Relaxed crystal structures

ZnBr2 (Ibam), relaxed in HSE06+D3:
{"group": "Ibam", "cell": {"a": 5.402, "b": 10.674, "c": 6.241}, "sites": [["Zn", "4a", 0, 0, 0.25], ["Br", "8j", 0.2404, 0.1244, 0]]}

MgI2 (Ibam), relaxed in HSE06+D3:
{"group": "Ibam", "cell": {"a": 4.703, "b": 13.605, "c": 7.035}, "sites": [["Mg", "4a", 0, 0, 0.25], ["I", "8j", 0.2611, 0.125, 0]]}

ZnCl2 (Ibam), relaxed in HSE06+D3:
{"group": "Ibam", "cell": {"a": 5.238, "b": 9.664, "c": 6.084}, "sites": [["Zn", "4a", 0, 0, 0.25], ["Cl", "8j", 0.2335, 0.1233, 0]]}

BeI2 (I41/acd), relaxed in HSE06+D3:
{"group": "I4_1/acd", "origin": 2, "cell": {"a": 11.877, "c": 21.126}, "sites": [["Be", "32g", 0.0999, 0.126, 0.3118], ["I", "16d", 0, 0.25, 0.0072], ["I", "16e", 0.2142, 0, 0.25], ["I", "32g", 0.0224, 0.0157, 0.8759]]}
